Relaxed structures from a DFT study of a neutral N atom on Si's site in clean Si(001)-2×1

They can include metastable forms and reference structures, such as a clean host or a free molecule. Learned potentials proposed many of the starting structures, and made any amorphous part.

A slab (H32NSi223, net moment 1 μB), relaxed in r2SCAN+rVV10 with the first 64 atoms held:
256
Lattice="15.3748 0 0 0 15.3748 0 0 0 32.5" pbc="T T F"
H 1.133 1.922 6
H 2.711 1.922 6
H 4.977 1.922 6
H 6.554 1.922 6
H 8.82 1.922 6
H 10.398 1.922 6
H 12.664 1.922 6
H 14.242 1.922 6
H 1.133 5.766 6
H 2.711 5.766 6
H 4.977 5.766 6
H 6.554 5.766 6
H 8.82 5.766 6
H 10.398 5.766 6
H 12.664 5.766 6
H 14.242 5.766 6
H 1.133 9.609 6
H 2.711 9.609 6
H 4.977 9.609 6
H 6.554 9.609 6
H 8.82 9.609 6
H 10.398 9.609 6
H 12.664 9.609 6
H 14.242 9.609 6
H 1.133 13.453 6
H 2.711 13.453 6
H 4.977 13.453 6
H 6.554 13.453 6
H 8.82 13.453 6
H 10.398 13.453 6
H 12.664 13.453 6
H 14.242 13.453 6
Si 0 1.922 6.968
Si 3.844 1.922 6.968
Si 7.687 1.922 6.968
Si 11.531 1.922 6.968
Si 0 5.766 6.968
Si 3.844 5.766 6.968
Si 7.687 5.766 6.968
Si 11.531 5.766 6.968
Si 0 9.609 6.968
Si 3.844 9.609 6.968
Si 7.687 9.609 6.968
Si 11.531 9.609 6.968
Si 0 13.453 6.968
Si 3.844 13.453 6.968
Si 7.687 13.453 6.968
Si 11.531 13.453 6.968
Si 0 0 8.327
Si 3.844 0 8.327
Si 7.687 0 8.327
Si 11.531 0 8.327
Si 0 3.844 8.327
Si 3.844 3.844 8.327
Si 7.687 3.844 8.327
Si 11.531 3.844 8.327
Si 0 7.687 8.327
Si 3.844 7.687 8.327
Si 7.687 7.687 8.327
Si 11.531 7.687 8.327
Si 0 11.531 8.327
Si 3.844 11.531 8.327
Si 7.687 11.531 8.327
Si 11.531 11.531 8.327
Si 1.926 0.009 9.687
Si 5.764 0.001 9.685
Si 9.61 0.001 9.678
Si 13.448 0.008 9.693
Si 1.924 3.846 9.681
Si 5.766 3.844 9.685
Si 9.609 3.844 9.677
Si 13.451 3.845 9.688
Si 1.924 7.686 9.681
Si 5.766 7.687 9.685
Si 9.609 7.687 9.677
Si 13.451 7.686 9.688
Si 1.927 11.522 9.687
Si 5.764 11.53 9.685
Si 9.611 11.53 9.677
Si 13.449 11.523 9.694
Si 5.764 1.925 11.045
Si 9.61 1.925 11.031
Si 1.926 5.766 11.037
Si 5.767 5.766 11.044
Si 9.608 5.766 11.029
Si 5.764 9.606 11.045
Si 9.61 9.606 11.031
Si 1.921 13.453 11.028
Si 5.764 13.453 11.041
Si 9.611 13.453 11.026
Si 13.453 13.453 11.043
Si 1.935 1.937 11.052
Si 13.44 1.935 11.064
Si 13.449 5.766 11.05
Si 1.935 9.594 11.052
Si 13.44 9.596 11.064
Si 0.007 1.928 12.399
Si 3.859 1.947 12.427
Si 7.695 1.917 12.387
Si 11.5 1.944 12.425
Si 0.008 5.766 12.393
Si 3.844 5.767 12.402
Si 7.697 5.765 12.392
Si 11.514 5.766 12.401
Si 0.007 9.604 12.398
Si 3.859 9.584 12.428
Si 7.696 9.614 12.387
Si 11.5 9.586 12.426
Si 0.008 13.453 12.391
Si 3.835 13.453 12.389
Si 7.696 13.452 12.386
Si 11.523 13.453 12.39
Si 0.014 0.001 13.746
Si 3.833 0.001 13.747
Si 11.521 0.001 13.749
Si 7.696 3.838 13.741
Si 7.704 7.692 13.74
Si 0.008 11.53 13.747
Si 3.828 11.529 13.747
Si 7.698 11.533 13.744
Si 11.513 11.531 13.748
Si 7.705 15.372 13.741
Si 0.007 3.851 13.754
Si 3.864 3.885 13.802
Si 11.482 3.881 13.798
Si 3.873 7.648 13.806
Si 0.015 7.681 13.753
Si 11.489 7.651 13.8
Si 1.924 0.001 15.127
Si 13.456 0.001 15.076
Si 1.923 3.848 15.134
Si 13.44 3.849 15.085
Si 1.931 7.685 15.135
Si 13.451 7.683 15.085
Si 1.917 11.531 15.128
Si 5.763 11.534 15.069
Si 9.604 11.535 15.126
Si 13.447 11.53 15.076
Si 5.771 15.369 15.066
Si 9.612 15.369 15.125
Si 5.83 3.885 15.15
Si 9.538 3.873 15.196
Si 5.842 7.648 15.152
Si 9.546 7.656 15.198
Si 5.763 1.916 16.407
Si 13.451 1.923 16.421
Si 13.399 5.766 16.426
Si 5.768 9.613 16.414
Si 13.452 9.609 16.422
Si 5.762 13.453 16.414
Si 13.451 13.453 16.417
Si 1.92 1.923 16.494
Si 9.611 1.915 16.492
Si 1.961 5.766 16.491
Si 1.921 9.61 16.496
Si 9.612 9.615 16.494
Si 1.918 13.453 16.491
Si 9.609 13.452 16.496
Si 6.039 5.765 16.616
Si 9.344 5.763 16.665
Si 3.884 1.925 17.804
Si 11.57 1.925 17.816
Si 15.334 1.924 17.813
Si 7.646 2.015 17.778
Si 3.971 5.768 17.82
N 7.651 5.76 17.78
Si 11.474 5.765 17.834
Si 15.33 5.766 17.808
Si 7.651 9.518 17.788
Si 3.885 9.607 17.807
Si 11.571 9.605 17.817
Si 15.335 9.61 17.814
Si 3.879 13.455 17.805
Si 7.644 13.454 17.799
Si 11.571 13.452 17.811
Si 15.333 13.453 17.808
Si 7.662 4.117 18.951
Si 7.633 7.417 18.966
Si 7.607 0.048 19.144
Si 7.652 11.489 19.149
Si 3.875 0.003 19.158
Si 11.568 0 19.167
Si 15.293 -0.001 19.163
Si 3.913 3.849 19.157
Si 11.614 3.847 19.174
Si 15.337 3.849 19.163
Si 3.869 7.684 19.16
Si 11.572 7.684 19.176
Si 15.294 7.683 19.161
Si 3.922 11.531 19.157
Si 11.613 11.531 19.168
Si 15.34 11.534 19.166
Si 9.585 3.925 20.311
Si 9.547 7.616 20.329
Si 1.892 0.005 20.397
Si 9.572 0.008 20.381
Si 1.943 3.856 20.4
Si 1.888 7.684 20.403
Si 1.95 11.535 20.398
Si 9.628 11.53 20.386
Si 5.834 3.923 20.534
Si 5.777 7.61 20.54
Si 5.744 0.009 20.61
Si 13.428 0 20.638
Si 13.487 3.851 20.642
Si 13.435 7.678 20.641
Si 5.8 11.524 20.612
Si 13.485 11.532 20.64
Si 9.547 1.968 21.639
Si 1.912 1.93 21.717
Si 1.919 5.769 21.737
Si 9.607 5.766 21.743
Si 1.915 9.611 21.718
Si 9.547 9.578 21.654
Si 1.931 13.459 21.725
Si 9.596 13.458 21.716
Si 5.799 1.966 21.948
Si 5.798 9.565 21.947
Si 13.447 1.926 22.028
Si 5.761 5.763 22.021
Si 13.458 5.765 22.05
Si 13.46 9.603 22.027
Si 5.775 13.455 22.005
Si 13.467 13.454 22.042
Si 7.791 1.855 23.22
Si 3.756 2.057 23.202
Si 11.37 2.054 23.179
Si 7.787 9.485 23.23
Si 3.761 9.676 23.2
Si 11.385 9.668 23.183
Si 3.755 13.342 23.243
Si 11.416 13.347 23.248
Si 0.11 1.827 23.266
Si 3.736 5.649 23.262
Si 11.421 5.642 23.277
Si 0.117 5.874 23.285
Si 7.785 5.876 23.265
Si 0.117 9.505 23.272
Si 0.134 13.562 23.274
Si 7.789 13.558 23.25
Si 10.524 0.01 23.931
Si 2.909 0.014 23.951
Si 1.005 3.846 23.997
Si 8.673 3.862 23.992
Si 2.872 7.677 23.986
Si 10.509 7.66 23.965
Si 1.018 11.527 23.988
Si 8.643 11.519 23.958
Si 10.864 11.486 24.622
Si 0.694 0.016 24.702
Si 8.321 0.027 24.653
Si 3.233 3.829 24.71
Si 10.894 3.819 24.715
Si 0.656 7.694 24.728
Si 8.298 7.691 24.715
Si 3.257 11.502 24.67

A slab (H32NSi223, net moment 1 μB), relaxed in r2SCAN+rVV10 with the first 64 atoms held:
256
Lattice="15.3748 0 0 0 15.3748 0 0 0 32.5" pbc="T T F"
H 1.133 1.922 6
H 2.711 1.922 6
H 4.977 1.922 6
H 6.554 1.922 6
H 8.82 1.922 6
H 10.398 1.922 6
H 12.664 1.922 6
H 14.242 1.922 6
H 1.133 5.766 6
H 2.711 5.766 6
H 4.977 5.766 6
H 6.554 5.766 6
H 8.82 5.766 6
H 10.398 5.766 6
H 12.664 5.766 6
H 14.242 5.766 6
H 1.133 9.609 6
H 2.711 9.609 6
H 4.977 9.609 6
H 6.554 9.609 6
H 8.82 9.609 6
H 10.398 9.609 6
H 12.664 9.609 6
H 14.242 9.609 6
H 1.133 13.453 6
H 2.711 13.453 6
H 4.977 13.453 6
H 6.554 13.453 6
H 8.82 13.453 6
H 10.398 13.453 6
H 12.664 13.453 6
H 14.242 13.453 6
Si 0 1.922 6.968
Si 3.844 1.922 6.968
Si 7.687 1.922 6.968
Si 11.531 1.922 6.968
Si 0 5.766 6.968
Si 3.844 5.766 6.968
Si 7.687 5.766 6.968
Si 11.531 5.766 6.968
Si 0 9.609 6.968
Si 3.844 9.609 6.968
Si 7.687 9.609 6.968
Si 11.531 9.609 6.968
Si 0 13.453 6.968
Si 3.844 13.453 6.968
Si 7.687 13.453 6.968
Si 11.531 13.453 6.968
Si 0 0 8.327
Si 3.844 0 8.327
Si 7.687 0 8.327
Si 11.531 0 8.327
Si 0 3.844 8.327
Si 3.844 3.844 8.327
Si 7.687 3.844 8.327
Si 11.531 3.844 8.327
Si 0 7.687 8.327
Si 3.844 7.687 8.327
Si 7.687 7.687 8.327
Si 11.531 7.687 8.327
Si 0 11.531 8.327
Si 3.844 11.531 8.327
Si 7.687 11.531 8.327
Si 11.531 11.531 8.327
Si 1.922 0 9.674
Si 5.769 0 9.684
Si 9.607 0 9.676
Si 13.453 0 9.682
Si 1.922 3.843 9.673
Si 13.453 3.842 9.68
Si 5.786 3.874 9.711
Si 9.588 3.874 9.703
Si 1.922 7.687 9.671
Si 5.763 7.688 9.68
Si 9.612 7.687 9.672
Si 13.453 7.687 9.679
Si 1.922 11.532 9.673
Si 5.786 11.502 9.71
Si 9.588 11.5 9.704
Si 13.453 11.533 9.68
Si 1.923 1.922 11.024
Si 5.769 1.932 11.036
Si 9.607 1.931 11.021
Si 13.452 1.922 11.038
Si 1.922 5.767 11.019
Si 13.454 5.765 11.031
Si 1.922 9.608 11.019
Si 13.453 9.609 11.032
Si 5.768 13.444 11.036
Si 9.607 13.443 11.021
Si 1.923 13.452 11.023
Si 13.452 13.453 11.038
Si 5.805 5.822 11.1
Si 9.568 5.821 11.085
Si 5.804 9.555 11.098
Si 9.567 9.553 11.086
Si 0.009 1.921 12.382
Si 3.839 1.924 12.382
Si 11.52 1.924 12.382
Si 7.696 1.97 12.379
Si 0.009 5.765 12.378
Si 3.837 5.769 12.375
Si 11.523 5.767 12.373
Si 0.008 9.609 12.378
Si 3.837 9.606 12.375
Si 11.522 9.607 12.374
Si 7.696 13.405 12.379
Si 0.009 13.453 12.382
Si 3.838 13.451 12.382
Si 11.52 13.451 12.382
Si 7.696 6.026 12.559
Si 7.692 9.349 12.558
Si 0.009 -0.001 13.736
Si 3.829 0 13.733
Si 7.697 0 13.725
Si 11.512 0 13.733
Si 0.017 3.844 13.733
Si 3.841 3.848 13.733
Si 11.517 3.848 13.734
Si 7.704 3.938 13.739
Si 0.01 7.687 13.727
Si 3.928 7.688 13.718
N 7.693 7.686 13.709
Si 11.422 7.687 13.712
Si 7.703 11.437 13.739
Si 0.017 11.53 13.733
Si 3.84 11.527 13.733
Si 11.516 11.527 13.733
Si 6.034 7.689 14.861
Si 9.342 7.684 14.908
Si 13.401 7.688 15.045
Si 1.92 0 15.114
Si 5.765 0 15.054
Si 9.599 -0.001 15.109
Si 13.446 0 15.06
Si 1.93 3.845 15.111
Si 5.778 3.842 15.06
Si 9.605 3.841 15.113
Si 13.456 3.845 15.056
Si 1.967 7.686 15.098
Si 1.93 11.529 15.111
Si 5.777 11.533 15.061
Si 9.605 11.533 15.113
Si 13.455 11.53 15.057
Si 5.833 5.813 16.318
Si 5.831 9.562 16.319
Si 5.772 1.919 16.401
Si 13.451 1.923 16.4
Si 9.541 5.81 16.393
Si 13.445 5.774 16.39
Si 9.54 9.561 16.39
Si 13.444 9.601 16.39
Si 5.772 13.457 16.401
Si 13.451 13.451 16.401
Si 1.925 1.923 16.477
Si 9.603 1.918 16.477
Si 1.931 5.773 16.466
Si 1.93 9.6 16.465
Si 1.925 13.451 16.477
Si 9.602 13.455 16.478
Si 3.923 5.804 17.732
Si 11.528 5.803 17.732
Si 3.922 9.57 17.733
Si 11.526 9.57 17.729
Si 3.889 1.923 17.789
Si 7.648 1.919 17.8
Si 11.564 1.924 17.788
Si 15.336 1.924 17.79
Si 7.646 5.764 17.789
Si 15.336 5.776 17.78
Si 7.646 9.61 17.788
Si 15.336 9.599 17.78
Si 11.564 13.449 17.788
Si 3.889 13.451 17.789
Si 7.647 13.455 17.8
Si 15.336 13.451 17.791
Si 3.931 0 19.147
Si 11.61 -0.001 19.143
Si 15.342 0 19.145
Si 7.603 3.844 19.147
Si 3.904 3.872 19.108
Si 11.537 3.871 19.108
Si 15.294 3.853 19.134
Si 3.939 7.687 19.134
Si 7.653 7.687 19.145
Si 11.6 7.687 19.129
Si 15.344 7.688 19.146
Si 3.902 11.503 19.108
Si 7.602 11.529 19.147
Si 11.535 11.502 19.106
Si 15.294 11.521 19.134
Si 7.654 -0.001 19.158
Si 1.909 3.864 20.349
Si 1.909 11.516 20.35
Si 1.955 0.003 20.378
Si 9.576 3.847 20.38
Si 1.962 7.69 20.372
Si 9.637 7.685 20.383
Si 9.576 11.523 20.38
Si 9.642 15.373 20.388
Si 5.794 -0.001 20.626
Si 13.479 -0.001 20.609
Si 5.734 3.849 20.616
Si 13.407 3.86 20.585
Si 5.799 7.687 20.621
Si 13.475 7.687 20.603
Si 5.734 11.523 20.615
Si 13.406 11.511 20.584
Si 1.931 1.939 21.687
Si 9.609 1.924 21.711
Si 1.929 5.769 21.703
Si 9.606 5.765 21.716
Si 1.929 9.612 21.703
Si 9.606 9.606 21.716
Si 1.929 13.443 21.687
Si 9.609 13.447 21.712
Si 5.763 1.927 22.019
Si 13.445 1.933 21.991
Si 5.765 5.765 22.023
Si 13.447 5.767 22.005
Si 5.765 9.607 22.023
Si 13.447 9.606 22.005
Si 5.764 13.446 22.018
Si 13.444 13.438 21.99
Si 3.726 1.824 23.247
Si 11.424 1.821 23.245
Si 0.11 2.041 23.215
Si 0.108 5.658 23.236
Si 0.11 9.713 23.234
Si 0.109 13.33 23.216
Si 3.725 13.547 23.244
Si 11.424 13.553 23.245
Si 7.799 2.031 23.255
Si 7.798 5.658 23.26
Si 3.729 5.869 23.256
Si 11.421 5.874 23.253
Si 3.73 9.501 23.257
Si 11.421 9.501 23.252
Si 7.798 9.715 23.261
Si 7.799 13.341 23.254
Si 0.965 15.373 23.947
Si 8.677 -0.001 23.982
Si 2.842 3.846 23.988
Si 10.543 3.846 23.987
Si 0.983 7.685 23.974
Si 8.679 7.686 23.993
Si 2.842 11.525 23.987
Si 10.543 11.53 23.989
Si 10.902 0 24.691
Si 0.614 3.842 24.696
Si 8.323 3.842 24.714
Si 3.201 7.685 24.706
Si 10.903 7.688 24.71
Si 0.613 11.529 24.695
Si 8.322 11.531 24.714
Si 3.18 15.372 24.675

A slab (H32NSi223, net moment 1 μB), relaxed in r2SCAN+rVV10 with the first 64 atoms held:
256
Lattice="15.3748 0 0 0 15.3748 0 0 0 32.5" pbc="T T F"
H 1.133 1.922 6
H 2.711 1.922 6
H 4.977 1.922 6
H 6.554 1.922 6
H 8.82 1.922 6
H 10.398 1.922 6
H 12.664 1.922 6
H 14.242 1.922 6
H 1.133 5.766 6
H 2.711 5.766 6
H 4.977 5.766 6
H 6.554 5.766 6
H 8.82 5.766 6
H 10.398 5.766 6
H 12.664 5.766 6
H 14.242 5.766 6
H 1.133 9.609 6
H 2.711 9.609 6
H 4.977 9.609 6
H 6.554 9.609 6
H 8.82 9.609 6
H 10.398 9.609 6
H 12.664 9.609 6
H 14.242 9.609 6
H 1.133 13.453 6
H 2.711 13.453 6
H 4.977 13.453 6
H 6.554 13.453 6
H 8.82 13.453 6
H 10.398 13.453 6
H 12.664 13.453 6
H 14.242 13.453 6
Si 0 1.922 6.968
Si 3.844 1.922 6.968
Si 7.687 1.922 6.968
Si 11.531 1.922 6.968
Si 0 5.766 6.968
Si 3.844 5.766 6.968
Si 7.687 5.766 6.968
Si 11.531 5.766 6.968
Si 0 9.609 6.968
Si 3.844 9.609 6.968
Si 7.687 9.609 6.968
Si 11.531 9.609 6.968
Si 0 13.453 6.968
Si 3.844 13.453 6.968
Si 7.687 13.453 6.968
Si 11.531 13.453 6.968
Si 0 0 8.327
Si 3.844 0 8.327
Si 7.687 0 8.327
Si 11.531 0 8.327
Si 0 3.844 8.327
Si 3.844 3.844 8.327
Si 7.687 3.844 8.327
Si 11.531 3.844 8.327
Si 0 7.687 8.327
Si 3.844 7.687 8.327
Si 7.687 7.687 8.327
Si 11.531 7.687 8.327
Si 0 11.531 8.327
Si 3.844 11.531 8.327
Si 7.687 11.531 8.327
Si 11.531 11.531 8.327
Si 1.922 0 9.674
Si 5.769 0 9.684
Si 9.606 0 9.675
Si 13.453 0 9.682
Si 1.923 3.842 9.672
Si 13.453 3.842 9.68
Si 5.787 3.873 9.711
Si 9.588 3.875 9.704
Si 1.921 7.687 9.671
Si 5.763 7.688 9.68
Si 9.611 7.687 9.673
Si 13.453 7.687 9.679
Si 1.923 11.533 9.673
Si 5.786 11.503 9.71
Si 9.588 11.499 9.705
Si 13.453 11.533 9.68
Si 1.924 1.922 11.023
Si 5.769 1.932 11.036
Si 9.608 1.931 11.021
Si 13.453 1.922 11.038
Si 1.922 5.766 11.018
Si 13.454 5.766 11.032
Si 1.922 9.608 11.018
Si 13.453 9.609 11.032
Si 5.769 13.444 11.036
Si 9.608 13.443 11.022
Si 1.924 13.453 11.024
Si 13.452 13.453 11.038
Si 5.805 5.821 11.099
Si 9.567 5.822 11.087
Si 5.804 9.556 11.097
Si 9.567 9.551 11.088
Si 0.009 1.921 12.382
Si 3.839 1.924 12.382
Si 11.521 1.924 12.382
Si 7.698 1.97 12.379
Si 0.009 5.764 12.378
Si 3.837 5.769 12.375
Si 11.523 5.769 12.374
Si 0.008 9.61 12.378
Si 3.837 9.607 12.374
Si 11.523 9.607 12.375
Si 7.697 13.405 12.379
Si 0.009 13.453 12.382
Si 3.839 13.451 12.382
Si 11.521 13.451 12.382
Si 7.693 6.026 12.56
Si 7.69 9.35 12.558
Si 0.018 0 13.735
Si 3.838 0 13.734
Si 7.707 0 13.724
Si 11.522 0 13.735
Si 0.01 3.844 13.734
Si 3.833 3.848 13.732
Si 11.509 3.848 13.733
Si 7.697 3.937 13.741
Si 0.018 7.687 13.726
Si 3.936 7.688 13.716
N 7.692 7.687 13.71
Si 11.432 7.688 13.715
Si 7.697 11.437 13.741
Si 0.01 11.53 13.734
Si 3.834 11.527 13.732
Si 11.509 11.527 13.732
Si 6.042 7.689 14.859
Si 9.351 7.685 14.911
Si 13.415 7.688 15.046
Si 1.929 0 15.114
Si 5.778 0 15.054
Si 9.61 0 15.11
Si 13.459 0 15.06
Si 1.922 3.845 15.111
Si 5.768 3.841 15.059
Si 9.598 3.842 15.114
Si 13.446 3.845 15.056
Si 1.976 7.687 15.098
Si 1.922 11.53 15.11
Si 5.768 11.533 15.06
Si 9.598 11.533 15.114
Si 13.445 11.53 15.057
Si 5.836 5.811 16.317
Si 5.835 9.563 16.318
Si 5.775 1.919 16.401
Si 13.453 1.924 16.401
Si 9.545 5.811 16.394
Si 13.447 5.773 16.39
Si 9.544 9.562 16.393
Si 13.446 9.602 16.39
Si 5.775 13.456 16.401
Si 13.453 13.451 16.401
Si 1.926 1.923 16.478
Si 9.606 1.919 16.478
Si 1.933 5.773 16.465
Si 1.932 9.601 16.465
Si 1.926 13.451 16.477
Si 9.605 13.455 16.478
Si 3.927 5.805 17.728
Si 11.532 5.804 17.733
Si 3.926 9.57 17.73
Si 11.53 9.57 17.732
Si 3.892 1.923 17.789
Si 7.65 1.921 17.8
Si 11.568 1.923 17.789
Si 15.337 1.925 17.791
Si 7.649 5.763 17.789
Si 15.338 5.775 17.78
Si 7.649 9.612 17.789
Si 15.337 9.601 17.78
Si 3.891 13.452 17.788
Si 7.65 13.454 17.799
Si 11.567 13.451 17.789
Si 15.338 13.45 17.791
Si 3.886 0 19.145
Si 11.563 0 19.146
Si 15.295 0 19.144
Si 7.658 3.845 19.149
Si 3.957 3.872 19.105
Si 11.59 3.871 19.106
Si 15.345 3.853 19.137
Si 3.893 7.687 19.131
Si 7.607 7.687 19.142
Si 11.553 7.687 19.133
Si 15.295 7.688 19.143
Si 3.956 11.505 19.105
Si 7.658 11.529 19.149
Si 11.589 11.503 19.107
Si 15.345 11.522 19.137
Si 7.609 0 19.155
Si 1.974 3.864 20.348
Si 1.973 11.511 20.349
Si 1.898 0 20.373
Si 9.584 -0.001 20.389
Si 9.643 3.849 20.382
Si 1.904 7.687 20.366
Si 9.577 7.687 20.385
Si 9.641 11.525 20.382
Si 5.738 0 20.623
Si 13.423 -0.001 20.612
Si 5.798 3.85 20.615
Si 13.47 3.863 20.588
Si 5.741 7.687 20.617
Si 13.417 7.688 20.605
Si 5.798 11.525 20.614
Si 13.469 11.512 20.588
Si 1.942 1.935 21.683
Si 9.616 1.925 21.711
Si 1.934 5.769 21.7
Si 9.61 5.766 21.717
Si 1.935 9.605 21.7
Si 9.609 9.608 21.717
Si 1.941 13.439 21.684
Si 9.614 13.448 21.712
Si 5.769 1.927 22.016
Si 13.445 1.936 21.992
Si 5.771 5.767 22.02
Si 13.449 5.769 22.008
Si 5.771 9.607 22.019
Si 13.448 9.607 22.009
Si 5.768 13.448 22.015
Si 13.445 13.438 21.993
Si 0.115 1.834 23.21
Si 7.804 1.822 23.249
Si 3.734 2.033 23.246
Si 11.426 2.033 23.249
Si 0.115 5.875 23.234
Si 0.115 9.501 23.233
Si 3.734 13.344 23.246
Si 11.425 13.342 23.25
Si 0.114 13.542 23.211
Si 3.736 5.663 23.252
Si 11.423 5.663 23.255
Si 7.801 5.874 23.261
Si 7.8 9.502 23.26
Si 3.736 9.713 23.252
Si 11.422 9.714 23.255
Si 7.803 13.555 23.25
Si 2.851 0.001 23.969
Si 10.554 0.001 23.981
Si 8.682 3.848 23.99
Si 0.999 3.85 23.969
Si 2.853 7.689 23.987
Si 10.544 7.689 23.995
Si 1.004 11.525 23.963
Si 8.679 11.528 23.991
Si 0.622 0.001 24.643
Si 8.33 0.001 24.696
Si 3.215 3.846 24.704
Si 10.904 3.846 24.708
Si 0.626 7.688 24.693
Si 8.321 7.688 24.716
Si 3.217 11.531 24.704
Si 10.901 11.531 24.71
